Relaxed point defects in Si2SnGeRb4 (I-4)

Each is one defect in a periodic cell, named by the atoms that it adds and removes. Nearby atoms may have rearranged, and its site needn't be the most stable one. Unless it was free, the lattice is the bulk crystal's, which may come from another functional.

One interstitial Sn atom (Ge8Rb32Si16Sn9, charge +2), relaxed in r2SCAN+rVV10:
65
Lattice="-11.1021 0 0 0 -11.1021 0 0 0 18.163" pbc="T T T"
Si -0.665 -10.033 0.766
Si -10.405 -0.945 0.79
Sn -4.825 -4.2 1.103
Sn -6.13 -6.84 1.22
Rb -2.263 -6.948 2.04
Rb -8.698 -9.284 2.238
Rb -8.517 -3.879 2.214
Rb -2.428 -1.629 2.264
Ge -5.693 -0.062 2.597
Sn -4.841 -8.905 3.591
Si -10.393 -6.455 3.76
Si -0.61 -4.424 3.76
Ge -6.238 -1.751 4.221
Rb -1.174 -9.561 4.407
Rb -9.835 -1.358 4.428
Rb -4.029 -4.517 4.678
Rb -7.076 -6.353 4.825
Ge -6.715 -10.385 5.034
Ge -4.319 -0.322 4.994
Si -1.003 -6.135 5.421
Si -10.087 -4.801 5.488
Rb -1.65 -2.862 6.842
Rb -9.476 -8.131 6.855
Rb -3.875 -8.024 6.934
Rb -7.296 -3.04 7.075
Sn -1.303 -10.356 8.019
Sn -9.814 -0.644 8.038
Si -4.566 -4.862 8.31
Si -6.582 -6.212 8.356
Rb -6.719 -9.637 9.237
Rb -1.4 -6.649 9.163
Rb -9.748 -4.391 9.24
Rb -4.39 -1.42 9.234
Si -4.88 -6.541 10.016
Si -6.213 -4.526 10.035
Sn -10.441 -9.771 10.125
Sn -0.698 -1.245 10.105
Rb -2.877 -9.419 11.404
Rb -8.244 -1.601 11.413
Rb -8.232 -7.082 11.525
Rb -2.875 -3.964 11.512
Ge -0.662 -6.607 12.697
Ge -10.45 -4.392 12.722
Si -4.898 -1 12.741
Si -6.202 -10.049 12.755
Rb -4.254 -6.898 13.571
Rb -6.859 -4.146 13.561
Rb -9.704 -9.765 13.71
Rb -1.391 -1.25 13.693
Si -4.52 -10.435 14.435
Si -6.569 -0.631 14.435
Ge -9.998 -6.18 14.531
Ge -1.113 -4.856 14.55
Rb -1.54 -8.395 15.713
Rb -9.555 -2.645 15.723
Rb -7.141 -8.436 15.885
Rb -3.911 -2.64 15.861
Si -10.069 -10.387 17.25
Sn -4.217 -6.237 17.223
Sn -6.804 -4.898 17.215
Si -0.985 -0.614 17.251
Rb -7.075 -1.193 17.833
Rb -4.046 -9.934 17.893
Rb -9.908 -6.891 18.021
Rb -1.111 -4.061 18.063

One interstitial Sn atom (Ge8Rb32Si16Sn9, charge -2), loosely relaxed in r2SCAN+rVV10:
65
Lattice="-11.1021 0 0 0 -11.1021 0 0 0 18.163" pbc="T T T"
Rb -4.196 -9.978 0.129
Rb -1.272 -4.123 0.084
Si -0.678 -10.061 0.745
Si -10.461 -0.987 0.822
Sn -6.091 -6.746 1.105
Sn -4.799 -4.08 1.298
Rb -2.426 -7.123 2.06
Rb -8.707 -4.023 2.059
Rb -8.714 -9.137 2.208
Rb -2.557 -1.503 2.569
Ge -6.179 -11.085 3.045
Sn -5.833 -2.642 3.734
Si -10.441 -6.485 3.791
Si -0.687 -4.493 3.847
Ge -4.488 -9.381 3.883
Rb -9.279 -1.3 4.363
Rb -1.097 -9.638 4.484
Rb -7.056 -6.382 4.594
Rb -3.952 -5.379 4.735
Ge -6.64 -9.83 5.237
Si -9.988 -4.758 5.414
Ge -4.701 -0.42 5.434
Si -0.859 -6.139 5.613
Rb -1.908 -2.764 6.582
Rb -9.38 -8.152 6.828
Rb -7.033 -2.936 6.924
Rb -3.909 -8.241 6.984
Sn -9.854 -0.759 7.984
Sn -1.294 -10.421 8.088
Si -6.546 -6.231 8.313
Si -4.494 -4.963 8.364
Rb -6.707 -9.764 8.952
Rb -9.688 -4.428 8.979
Rb -1.386 -6.735 9.169
Rb -4.378 -1.509 9.206
Si -4.897 -6.657 10.018
Si -6.173 -4.599 10.047
Sn -10.361 -9.914 10.134
Sn -0.693 -1.378 10.092
Rb -2.853 -9.575 11.401
Rb -8.189 -7.21 11.425
Rb -8.211 -1.764 11.384
Rb -2.866 -4.082 11.523
Ge -10.408 -4.543 12.613
Si -6.141 -10.232 12.692
Ge -0.681 -6.731 12.704
Si -4.883 -1.212 12.767
Rb -4.223 -7.088 13.459
Rb -6.823 -4.3 13.626
Rb -9.653 -9.866 13.72
Rb -1.364 -1.395 13.741
Si -4.492 -10.59 14.42
Ge -9.925 -6.313 14.428
Si -6.558 -0.749 14.434
Ge -1.006 -4.953 14.553
Rb -1.636 -8.516 15.754
Rb -9.508 -2.739 15.816
Rb -7.112 -8.556 15.891
Rb -3.882 -2.737 15.955
Sn -4.31 -6.466 16.951
Si -10.098 -10.487 17.233
Sn -6.681 -4.755 17.225
Si -1.049 -0.685 17.291
Rb -9.885 -6.895 17.87
Rb -7.008 -1.235 18.147

One interstitial Sn atom (Ge8Rb32Si16Sn9, charge +1, atomic moments summing to 0.5 μB), relaxed in r2SCAN+rVV10:
65
Lattice="-11.1021 0 0 0 -11.1021 0 0 0 18.163" pbc="T T T"
Si -0.593 -10.029 0.781
Si -10.354 -0.954 0.756
Sn -6.174 -6.796 1.15
Sn -4.834 -4.169 1.069
Rb -2.39 -6.938 2.103
Rb -8.525 -3.872 2.222
Rb -2.275 -1.695 2.235
Rb -8.534 -9.449 2.331
Ge -5.364 -0.342 2.538
Sn -4.893 -9.099 3.636
Si -10.412 -6.503 3.787
Si -0.61 -4.462 3.755
Ge -6.581 -1.617 4.18
Rb -1.262 -9.559 4.381
Rb -9.984 -1.36 4.466
Rb -4.093 -4.319 4.643
Rb -7.04 -6.379 4.774
Ge -4.352 -0.559 5.043
Ge -6.609 -10.429 5.347
Si -1.043 -6.144 5.428
Si -10.106 -4.834 5.502
Rb -9.465 -8.147 6.843
Rb -1.667 -2.869 6.847
Rb -3.936 -8.04 6.889
Rb -7.295 -3.011 7.054
Sn -1.297 -10.34 8.014
Sn -9.822 -0.65 8.062
Si -4.576 -4.855 8.302
Si -6.599 -6.189 8.354
Rb -1.423 -6.651 9.123
Rb -4.418 -1.385 9.134
Rb -6.74 -9.619 9.199
Rb -9.756 -4.386 9.222
Si -4.892 -6.534 10.006
Si -6.215 -4.508 10.033
Sn -10.444 -9.762 10.13
Sn -0.728 -1.232 10.106
Rb -2.884 -9.408 11.389
Rb -8.245 -1.598 11.399
Rb -8.228 -7.075 11.522
Rb -2.894 -3.942 11.49
Si -6.193 -10.025 12.74
Ge -0.66 -6.593 12.691
Ge -10.424 -4.389 12.717
Si -4.894 -0.98 12.727
Rb -4.233 -6.897 13.557
Rb -6.841 -4.134 13.557
Rb -9.696 -9.75 13.721
Rb -1.394 -1.241 13.696
Si -4.53 -10.424 14.441
Si -6.58 -0.613 14.406
Ge -1.118 -4.818 14.513
Ge -10.014 -6.163 14.554
Rb -9.525 -2.632 15.721
Rb -1.525 -8.365 15.753
Rb -7.132 -8.395 15.886
Rb -3.917 -2.591 15.882
Sn -4.243 -6.201 17.179
Sn -6.822 -4.82 17.182
Si -0.94 -0.58 17.237
Si -10.01 -10.369 17.253
Rb -7.007 -1.142 17.837
Rb -3.994 -9.863 17.949
Rb -1.098 -4.094 18.001
Rb -9.865 -6.915 18.158

One interstitial Sn atom (Ge8Rb32Si16Sn9, charge -1, atomic moments summing to 0.5 μB), loosely relaxed in r2SCAN+rVV10:
65
Lattice="-11.1021 0 0 0 -11.1021 0 0 0 18.163" pbc="T T T"
Rb -4.189 -9.975 0.127
Rb -1.224 -4.089 0.08
Si -0.681 -10.048 0.742
Si -10.463 -0.973 0.825
Sn -6.144 -6.789 1.09
Sn -4.799 -4.163 1.195
Rb -8.721 -4.024 2.048
Rb -2.409 -7.137 2.093
Rb -8.709 -9.172 2.218
Rb -2.536 -1.535 2.543
Ge -6.159 -0.037 3.043
Sn -5.796 -2.685 3.726
Si -10.422 -6.501 3.773
Si -0.675 -4.511 3.832
Ge -4.507 -9.382 3.851
Rb -9.303 -1.329 4.368
Rb -1.094 -9.658 4.485
Rb -7.045 -6.426 4.605
Rb -3.932 -5.411 4.764
Ge -6.643 -9.906 5.229
Si -9.977 -4.775 5.402
Ge -4.661 -0.439 5.359
Si -0.842 -6.162 5.594
Rb -1.87 -2.785 6.6
Rb -9.38 -8.167 6.827
Rb -7.053 -2.964 6.913
Rb -3.913 -8.249 6.977
Sn -9.844 -0.766 7.995
Sn -1.285 -10.422 8.084
Si -6.538 -6.232 8.314
Si -4.489 -4.958 8.365
Rb -6.714 -9.75 9
Rb -9.704 -4.438 8.996
Rb -1.393 -6.739 9.164
Rb -4.374 -1.496 9.201
Si -4.895 -6.65 10.024
Si -6.177 -4.593 10.041
Sn -10.367 -9.908 10.132
Sn -0.691 -1.373 10.097
Rb -2.852 -9.555 11.41
Rb -8.197 -7.196 11.428
Rb -8.213 -1.741 11.381
Rb -2.863 -4.071 11.521
Ge -10.42 -4.529 12.645
Si -6.157 -10.193 12.713
Ge -0.681 -6.725 12.711
Si -4.877 -1.158 12.794
Rb -4.24 -7.041 13.502
Rb -6.836 -4.262 13.593
Rb -9.653 -9.862 13.716
Rb -1.364 -1.386 13.733
Ge -9.928 -6.314 14.442
Si -6.574 -0.721 14.446
Si -4.515 -10.546 14.453
Ge -1.015 -4.956 14.573
Rb -1.621 -8.515 15.744
Rb -9.524 -2.722 15.79
Rb -7.095 -8.513 15.908
Rb -3.904 -2.691 15.95
Sn -4.263 -6.324 17.058
Si -10.095 -10.474 17.236
Sn -6.754 -4.793 17.187
Si -1.045 -0.668 17.282
Rb -9.915 -6.913 17.9
Rb -7.028 -1.226 18.104

One interstitial Ge atom (Ge9Rb32Si16Sn8, charge +2), relaxed in r2SCAN+rVV10:
65
Lattice="-11.1021 0 0 0 -11.1021 0 0 0 18.163" pbc="T T T"
Si -0.674 -10.02 0.787
Si -10.41 -0.933 0.822
Sn -4.867 -4.169 1.13
Sn -6.174 -6.815 1.164
Rb -8.696 -9.264 2.23
Rb -2.44 -6.999 2.166
Rb -8.542 -3.893 2.229
Rb -2.441 -1.625 2.257
Ge -5.619 -11.014 2.62
Si -10.431 -6.47 3.756
Si -0.63 -4.429 3.779
Ge -4.787 -9.099 3.871
Ge -6.287 -1.654 4.169
Rb -1.189 -9.546 4.412
Rb -9.882 -1.36 4.449
Rb -4.04 -4.417 4.718
Rb -7.031 -6.484 4.753
Ge -6.711 -10.332 5.035
Ge -4.317 -0.329 5.015
Si -1.004 -6.128 5.454
Si -10.069 -4.818 5.474
Rb -9.463 -8.102 6.876
Rb -3.834 -7.986 6.95
Rb -1.591 -2.893 6.903
Rb -7.273 -3.061 7.035
Sn -1.267 -10.362 8.028
Sn -9.765 -0.641 8.059
Si -6.536 -6.196 8.345
Si -4.526 -4.835 8.324
Rb -1.365 -6.64 9.195
Rb -6.684 -9.62 9.264
Rb -9.704 -4.385 9.26
Rb -4.358 -1.411 9.284
Si -4.846 -6.518 10.023
Si -6.189 -4.509 10.033
Sn -10.401 -9.747 10.125
Sn -0.645 -1.225 10.142
Rb -2.839 -9.414 11.432
Rb -8.202 -1.6 11.437
Rb -8.188 -7.073 11.54
Rb -2.837 -3.958 11.548
Ge -0.63 -6.614 12.714
Ge -10.414 -4.4 12.738
Si -6.167 -10.036 12.768
Si -4.868 -0.992 12.776
Rb -4.22 -6.889 13.589
Rb -6.826 -4.136 13.593
Rb -9.68 -9.778 13.72
Rb -1.368 -1.265 13.734
Si -4.497 -10.417 14.461
Ge -9.957 -6.193 14.537
Si -6.549 -0.607 14.455
Ge -1.069 -4.867 14.574
Rb -1.528 -8.38 15.733
Rb -9.541 -2.647 15.757
Rb -7.142 -8.399 15.891
Rb -3.91 -2.624 15.892
Sn -4.239 -6.182 17.22
Sn -6.828 -4.83 17.225
Si -10.08 -10.385 17.27
Si -0.993 -0.615 17.285
Rb -4.037 -9.858 17.898
Rb -7.06 -1.152 17.87
Rb -9.932 -6.881 18.034
Rb -1.137 -4.078 18.096

One interstitial Ge atom (Ge9Rb32Si16Sn8, charge +4), loosely relaxed in r2SCAN+rVV10:
65
Lattice="-11.1021 0 0 0 -11.1021 0 0 0 18.163" pbc="T T T"
Rb -1.256 -4.136 0.047
Rb -4.114 -10.03 0.056
Sn -6.928 -6.716 0.711
Si -10.419 -1.124 0.769
Si -0.665 -10.23 0.852
Sn -5.237 -4.003 0.933
Ge -4.876 -6.3 2.235
Rb -8.646 -3.852 2.244
Rb -8.715 -9.438 2.352
Rb -1.971 -7.471 2.354
Rb -2.45 -1.711 2.417
Ge -6.31 -0.707 3.419
Ge -4.514 -10.164 3.593
Si -10.293 -6.511 3.814
Si -0.609 -4.54 3.751
Rb -9.77 -1.405 4.429
Rb -1.082 -9.745 4.694
Rb -6.999 -6.875 4.831
Rb -4.026 -4.193 4.809
Ge -6.63 -10.506 5.539
Si -0.905 -6.165 5.493
Si -10.006 -4.794 5.456
Ge -4.396 -0.49 5.644
Rb -3.877 -7.968 6.727
Rb -7.154 -2.931 6.797
Rb -1.565 -2.901 6.935
Rb -9.473 -8.089 6.983
Sn -9.874 -0.592 7.976
Sn -1.41 -10.358 8.155
Si -6.543 -6.176 8.262
Si -4.515 -4.845 8.266
Rb -6.633 -9.615 9.146
Rb -9.699 -4.364 9.145
Rb -1.424 -6.644 9.183
Rb -4.383 -1.412 9.255
Si -6.228 -4.447 9.891
Si -4.903 -6.482 10
Sn -10.439 -9.739 10.113
Sn -0.649 -1.249 10.159
Rb -8.199 -1.487 11.258
Rb -2.929 -9.413 11.429
Rb -8.168 -7.112 11.472
Rb -2.908 -3.97 11.505
Ge -0.669 -6.706 12.744
Ge -10.535 -4.515 12.731
Si -6.202 -10.08 12.778
Si -4.875 -0.997 12.809
Rb -6.954 -4.024 13.223
Rb -9.76 -9.868 13.646
Rb -4.33 -6.888 13.651
Rb -1.363 -1.337 13.702
Si -6.617 -0.683 14.444
Si -4.604 -10.449 14.558
Ge -9.998 -6.278 14.61
Ge -1.085 -4.983 14.696
Rb -1.666 -8.635 15.699
Rb -9.556 -2.687 15.72
Rb -7.332 -8.58 15.752
Rb -3.856 -2.6 15.803
Sn -6.648 -4.901 16.671
Si -10.165 -10.529 17.242
Si -1.074 -0.765 17.315
Sn -4.225 -6.395 17.586
Rb -7.066 -0.993 17.94
Rb -10.353 -7.067 17.96

One interstitial Ge atom (Ge9Rb32Si16Sn8, charge -2), relaxed in r2SCAN+rVV10:
65
Lattice="-11.1021 0 0 0 -11.1021 0 0 0 18.163" pbc="T T T"
Rb -1.192 -4.116 0.047
Rb -9.906 -6.994 0.072
Si -0.654 -10.083 0.735
Si -10.446 -1.021 0.726
Sn -6.232 -6.901 1.039
Sn -4.865 -4.185 1.042
Ge -5.543 -0.059 2.06
Rb -2.69 -7.163 2.275
Rb -8.41 -3.915 2.278
Rb -8.504 -9.588 2.389
Rb -2.551 -1.542 2.408
Si -10.449 -6.577 3.743
Si -0.643 -4.526 3.739
Ge -4.739 -9.674 3.916
Ge -6.368 -1.461 3.96
Rb -1.278 -9.677 4.404
Rb -9.823 -1.42 4.416
Rb -6.919 -6.82 4.638
Rb -4.187 -4.284 4.647
Si -1.033 -6.2 5.429
Si -10.07 -4.907 5.436
Ge -6.652 -10.448 5.513
Ge -4.453 -0.642 5.545
Rb -9.445 -8.22 6.784
Rb -3.983 -8.221 6.823
Rb -1.658 -2.89 6.787
Rb -7.127 -2.901 6.854
Sn -1.284 -10.398 8.032
Sn -9.819 -0.719 8.043
Si -6.573 -6.214 8.273
Si -4.524 -4.906 8.275
Rb -1.415 -6.702 9.048
Rb -6.709 -9.693 9.085
Rb -9.693 -4.416 9.065
Rb -4.374 -1.438 9.09
Si -4.897 -6.589 9.955
Si -6.2 -4.541 9.962
Sn -10.376 -9.813 10.106
Sn -0.72 -1.296 10.109
Rb -2.869 -9.445 11.324
Rb -8.224 -1.647 11.326
Rb -8.206 -7.114 11.446
Rb -2.906 -3.989 11.451
Si -6.196 -10.045 12.649
Si -4.913 -1.01 12.627
Ge -0.686 -6.643 12.665
Ge -10.418 -4.457 12.664
Rb -4.251 -6.938 13.533
Rb -6.844 -4.149 13.535
Rb -9.683 -9.792 13.69
Rb -1.42 -1.293 13.686
Si -4.524 -10.456 14.329
Si -6.578 -0.628 14.321
Ge -10.012 -6.232 14.505
Ge -1.104 -4.855 14.49
Rb -9.601 -2.727 15.746
Rb -1.513 -8.372 15.755
Rb -7.158 -8.485 15.924
Rb -3.951 -2.589 15.932
Sn -4.265 -6.243 17.14
Sn -6.84 -4.843 17.145
Si -10.071 -10.455 17.215
Si -1.041 -0.645 17.222
Rb -7.099 -1.271 17.713
Rb -4.014 -9.824 17.759

One interstitial Ge atom (Ge9Rb32Si16Sn8, charge +1, atomic moments summing to 0.5 μB), relaxed in r2SCAN+rVV10:
65
Lattice="-11.1021 0 0 0 -11.1021 0 0 0 18.163" pbc="T T T"
Rb -1.17 -4.052 0.01
Si -0.702 -10.014 0.789
Si -10.456 -0.938 0.819
Sn -6.208 -6.799 1.091
Sn -4.855 -4.183 1.107
Rb -8.731 -9.275 2.226
Rb -2.535 -7.062 2.242
Rb -8.509 -3.933 2.232
Rb -2.55 -1.537 2.356
Ge -5.723 -10.882 2.593
Si -10.43 -6.487 3.755
Si -0.625 -4.442 3.78
Ge -6.217 -1.724 3.972
Ge -4.494 -9.442 4.104
Rb -9.782 -1.394 4.416
Rb -1.068 -9.593 4.458
Rb -6.957 -6.706 4.674
Rb -4.065 -4.444 4.731
Ge -6.715 -10.428 5.078
Ge -4.459 -0.559 5.414
Si -0.972 -6.123 5.479
Si -10.028 -4.823 5.451
Rb -9.436 -8.092 6.875
Rb -7.177 -2.987 6.934
Rb -1.604 -2.846 6.859
Rb -3.794 -7.979 6.994
Sn -9.781 -0.639 8.04
Sn -1.261 -10.335 8.06
Si -6.518 -6.167 8.317
Si -4.499 -4.823 8.341
Rb -6.661 -9.625 9.153
Rb -1.353 -6.613 9.216
Rb -9.673 -4.344 9.172
Rb -4.348 -1.394 9.224
Si -4.86 -6.506 10.028
Si -6.191 -4.485 10.013
Sn -10.368 -9.75 10.127
Sn -0.651 -1.218 10.137
Rb -2.848 -9.399 11.414
Rb -8.201 -1.58 11.407
Rb -8.19 -7.059 11.512
Rb -2.86 -3.925 11.534
Si -6.179 -10.009 12.744
Ge -0.657 -6.591 12.73
Ge -10.423 -4.385 12.712
Si -4.885 -0.967 12.759
Rb -4.234 -6.869 13.572
Rb -6.846 -4.099 13.567
Rb -9.685 -9.738 13.723
Rb -1.378 -1.229 13.734
Si -4.509 -10.389 14.44
Si -6.563 -0.573 14.442
Ge -9.97 -6.159 14.537
Ge -1.076 -4.819 14.566
Rb -1.545 -8.355 15.748
Rb -9.561 -2.625 15.767
Rb -7.154 -8.385 15.897
Rb -3.924 -2.597 15.891
Sn -4.238 -6.177 17.18
Sn -6.817 -4.795 17.177
Si -10.116 -10.388 17.269
Si -1.042 -0.605 17.289
Rb -4.073 -9.836 17.916
Rb -7.071 -1.147 17.912
Rb -9.952 -6.856 18.054

One interstitial Ge atom (Ge9Rb32Si16Sn8, charge -1, atomic moments summing to 0.5 μB), relaxed in r2SCAN+rVV10:
65
Lattice="-11.1021 0 0 0 -11.1021 0 0 0 18.163" pbc="T T T"
Rb -9.918 -6.975 0.049
Rb -1.18 -4.131 0.025
Si -10.443 -1.018 0.749
Si -0.656 -10.081 0.752
Sn -6.218 -6.865 1.034
Sn -4.887 -4.222 1.037
Ge -5.54 -0.051 2.134
Rb -2.661 -7.162 2.272
Rb -8.439 -3.924 2.273
Rb -8.503 -9.561 2.362
Rb -2.56 -1.564 2.374
Si -10.448 -6.578 3.739
Si -0.642 -4.529 3.733
Ge -4.731 -9.636 3.929
Ge -6.381 -1.495 3.967
Rb -1.271 -9.674 4.401
Rb -9.833 -1.423 4.416
Rb -6.925 -6.807 4.643
Rb -4.177 -4.296 4.648
Si -1.031 -6.201 5.426
Si -10.07 -4.906 5.432
Ge -6.647 -10.464 5.509
Ge -4.456 -0.637 5.521
Rb -9.438 -8.221 6.785
Rb -3.97 -8.201 6.831
Rb -1.66 -2.89 6.785
Rb -7.14 -2.919 6.859
Sn -1.277 -10.389 8.028
Sn -9.819 -0.723 8.04
Si -6.57 -6.212 8.277
Si -4.531 -4.908 8.276
Rb -6.705 -9.691 9.085
Rb -1.417 -6.705 9.052
Rb -9.687 -4.41 9.068
Rb -4.385 -1.43 9.088
Si -4.896 -6.585 9.964
Si -6.201 -4.537 9.967
Sn -10.383 -9.827 10.111
Sn -0.721 -1.279 10.111
Rb -2.874 -9.443 11.33
Rb -8.228 -1.653 11.333
Rb -8.208 -7.12 11.443
Rb -2.895 -3.984 11.441
Si -4.907 -1.016 12.646
Si -6.198 -10.056 12.657
Ge -0.682 -6.643 12.661
Ge -10.417 -4.455 12.664
Rb -4.251 -6.937 13.523
Rb -6.85 -4.155 13.523
Rb -9.686 -9.799 13.691
Rb -1.419 -1.289 13.689
Si -4.527 -10.455 14.343
Si -6.578 -0.633 14.336
Ge -10.01 -6.232 14.503
Ge -1.103 -4.859 14.49
Rb -1.508 -8.374 15.74
Rb -9.603 -2.724 15.735
Rb -7.159 -8.49 15.916
Rb -3.947 -2.591 15.92
Sn -4.257 -6.229 17.121
Sn -6.847 -4.858 17.121
Si -10.078 -10.454 17.227
Si -1.03 -0.645 17.233
Rb -7.11 -1.273 17.735
Rb -4.002 -9.819 17.771

One interstitial Si atom (Ge8Rb32Si17Sn8, charge +2), loosely relaxed in r2SCAN+rVV10:
65
Lattice="-11.1021 0 0 0 -11.1021 0 0 0 18.163" pbc="T T T"
Rb -4.129 -9.934 0.113
Rb -6.887 -1.09 0.143
Rb -9.909 -6.956 0.169
Rb -1.127 -4.061 0.167
Si -0.649 -10.05 0.91
Si -10.408 -0.956 0.927
Sn -6.189 -6.81 1.036
Sn -4.835 -4.231 1.018
Rb -2.645 -7.156 2.327
Rb -8.387 -3.873 2.337
Rb -8.394 -9.506 2.443
Rb -2.646 -1.516 2.44
Ge -4.863 -9.97 3.634
Ge -6.188 -1.08 3.634
Si -10.425 -6.538 3.683
Si -0.625 -4.482 3.674
Rb -1.279 -9.673 4.484
Rb -9.779 -1.331 4.487
Rb -6.926 -6.82 4.644
Rb -4.143 -4.233 4.627
Si -1 -6.151 5.37
Si -10.052 -4.857 5.363
Ge -6.637 -10.41 5.459
Ge -4.426 -0.64 5.469
Rb -3.998 -8.206 6.664
Rb -7.092 -2.842 6.658
Rb -9.483 -8.177 6.806
Rb -1.617 -2.848 6.78
Sn -1.294 -10.381 8.115
Sn -9.812 -0.643 8.126
Si -6.573 -6.212 8.2
Si -4.56 -4.878 8.183
Rb -1.493 -6.698 8.831
Rb -9.605 -4.329 8.808
Rb -6.715 -9.705 8.982
Rb -4.407 -1.404 8.984
Si -4.872 -6.551 9.878
Si -6.24 -4.535 9.887
Sn -10.471 -9.766 10.239
Sn -0.683 -1.303 10.178
Rb -3.096 -9.568 11.217
Rb -7.981 -7.284 11.317
Rb -3.099 -3.842 11.313
Rb -8.109 -1.572 11.293
Si -11.028 -5.543 11.798
Si -6.21 -10.094 12.821
Si -4.911 -1.035 12.82
Ge -0.774 -7.43 12.933
Ge -10.36 -3.786 13.217
Rb -4.365 -7.022 13.486
Rb -6.757 -4.103 13.507
Rb -9.604 -10.06 13.817
Rb -1.485 -1.029 13.754
Ge -9.953 -6.207 14.139
Ge -1.232 -5.105 14.097
Si -4.523 -10.45 14.504
Si -6.561 -0.654 14.532
Rb -3.905 -2.589 15.939
Rb -1.684 -8.599 16.006
Rb -7.139 -8.469 15.959
Rb -9.33 -2.425 16.097
Sn -4.224 -6.219 17.092
Sn -6.825 -4.833 17.11
Si -10.058 -10.373 17.4
Si -0.965 -0.636 17.376

One interstitial Si atom (Ge8Rb32Si17Sn8, charge +4), loosely relaxed in r2SCAN+rVV10:
65
Lattice="-11.1021 0 0 0 -11.1021 0 0 0 18.163" pbc="T T T"
Rb -1.267 -4.14 0.034
Rb -4.136 -10.028 0.079
Sn -6.939 -6.701 0.719
Si -10.438 -1.119 0.772
Si -0.69 -10.226 0.85
Sn -5.256 -3.973 0.91
Si -4.901 -6.216 2.162
Rb -8.657 -3.852 2.233
Rb -8.74 -9.442 2.331
Rb -2.02 -7.475 2.391
Rb -2.449 -1.726 2.419
Ge -6.312 -0.659 3.411
Ge -4.481 -10.17 3.628
Si -10.29 -6.526 3.803
Si -0.603 -4.552 3.752
Rb -9.766 -1.421 4.428
Rb -1.044 -9.747 4.687
Rb -6.971 -6.916 4.788
Rb -4.015 -4.227 4.816
Si -9.983 -4.807 5.442
Si -0.884 -6.172 5.5
Ge -6.629 -10.533 5.565
Ge -4.383 -0.496 5.667
Rb -3.852 -7.968 6.737
Rb -7.139 -2.955 6.792
Rb -1.551 -2.912 6.932
Rb -9.444 -8.082 6.978
Sn -9.864 -0.603 7.966
Sn -1.397 -10.364 8.145
Si -6.514 -6.18 8.243
Si -4.49 -4.848 8.275
Rb -9.686 -4.366 9.139
Rb -6.62 -9.615 9.162
Rb -1.404 -6.648 9.193
Rb -4.373 -1.417 9.264
Si -6.218 -4.457 9.886
Si -4.892 -6.489 10.001
Sn -10.426 -9.747 10.102
Sn -0.637 -1.251 10.154
Rb -8.192 -1.484 11.253
Rb -2.92 -9.414 11.43
Rb -8.172 -7.104 11.474
Rb -2.894 -3.978 11.512
Ge -10.527 -4.52 12.738
Si -6.205 -10.065 12.78
Ge -0.669 -6.713 12.757
Si -4.877 -0.983 12.81
Rb -6.954 -4.017 13.214
Rb -9.771 -9.863 13.641
Rb -4.337 -6.883 13.655
Rb -1.366 -1.333 13.703
Si -6.627 -0.674 14.438
Si -4.616 -10.44 14.568
Ge -10.001 -6.274 14.623
Ge -1.099 -4.98 14.684
Rb -1.68 -8.625 15.707
Rb -9.573 -2.687 15.715
Rb -7.348 -8.572 15.759
Rb -3.87 -2.597 15.793
Sn -6.668 -4.901 16.654
Si -10.19 -10.529 17.24
Si -1.097 -0.766 17.32
Sn -4.245 -6.382 17.598
Rb -7.091 -0.982 17.918
Rb -10.374 -7.068 17.98

One interstitial Si atom (Ge8Rb32Si17Sn8, charge -2), loosely relaxed in r2SCAN+rVV10:
65
Lattice="-11.1021 0 0 0 -11.1021 0 0 0 18.163" pbc="T T T"
Rb -9.914 -6.987 0.045
Rb -1.193 -4.113 0.035
Si -0.665 -10.077 0.734
Si -10.456 -1.015 0.738
Sn -6.24 -6.895 1.03
Sn -4.86 -4.197 1.044
Si -5.549 -0.057 2.158
Rb -2.682 -7.163 2.26
Rb -8.42 -3.928 2.266
Rb -8.52 -9.574 2.374
Rb -2.554 -1.556 2.399
Si -10.441 -6.59 3.72
Si -0.637 -4.538 3.726
Ge -4.729 -9.685 3.911
Ge -6.36 -1.484 3.948
Rb -1.266 -9.694 4.394
Rb -9.818 -1.435 4.424
Rb -6.913 -6.833 4.627
Rb -4.167 -4.303 4.641
Si -1.021 -6.219 5.41
Si -10.061 -4.925 5.419
Ge -6.648 -10.467 5.502
Ge -4.455 -0.653 5.553
Rb -9.435 -8.238 6.772
Rb -3.951 -8.239 6.811
Rb -7.106 -2.927 6.847
Rb -1.638 -2.912 6.787
Sn -1.261 -10.427 8.029
Sn -9.795 -0.742 8.049
Si -6.546 -6.235 8.26
Si -4.493 -4.922 8.27
Rb -1.386 -6.726 9.049
Rb -6.686 -9.71 9.082
Rb -9.663 -4.436 9.066
Rb -4.353 -1.466 9.112
Si -4.868 -6.617 9.936
Si -6.17 -4.569 9.958
Sn -10.356 -9.82 10.098
Sn -0.697 -1.324 10.112
Rb -2.844 -9.47 11.33
Rb -8.206 -1.657 11.336
Rb -8.183 -7.127 11.449
Rb -2.883 -4.016 11.458
Si -6.185 -10.053 12.661
Ge -0.663 -6.659 12.68
Ge -10.396 -4.473 12.672
Si -4.902 -1.018 12.651
Rb -4.241 -6.947 13.518
Rb -6.825 -4.154 13.534
Rb -9.683 -9.798 13.688
Rb -1.412 -1.31 13.689
Si -4.517 -10.455 14.345
Si -6.571 -0.628 14.341
Ge -9.983 -6.242 14.515
Ge -1.078 -4.869 14.503
Rb -9.588 -2.713 15.747
Rb -1.534 -8.386 15.765
Rb -7.16 -8.483 15.918
Rb -3.95 -2.583 15.942
Sn -4.271 -6.242 17.128
Sn -6.842 -4.835 17.145
Si -10.075 -10.452 17.222
Si -1.043 -0.643 17.224
Rb -4.03 -9.829 17.789
Rb -7.094 -1.253 17.757
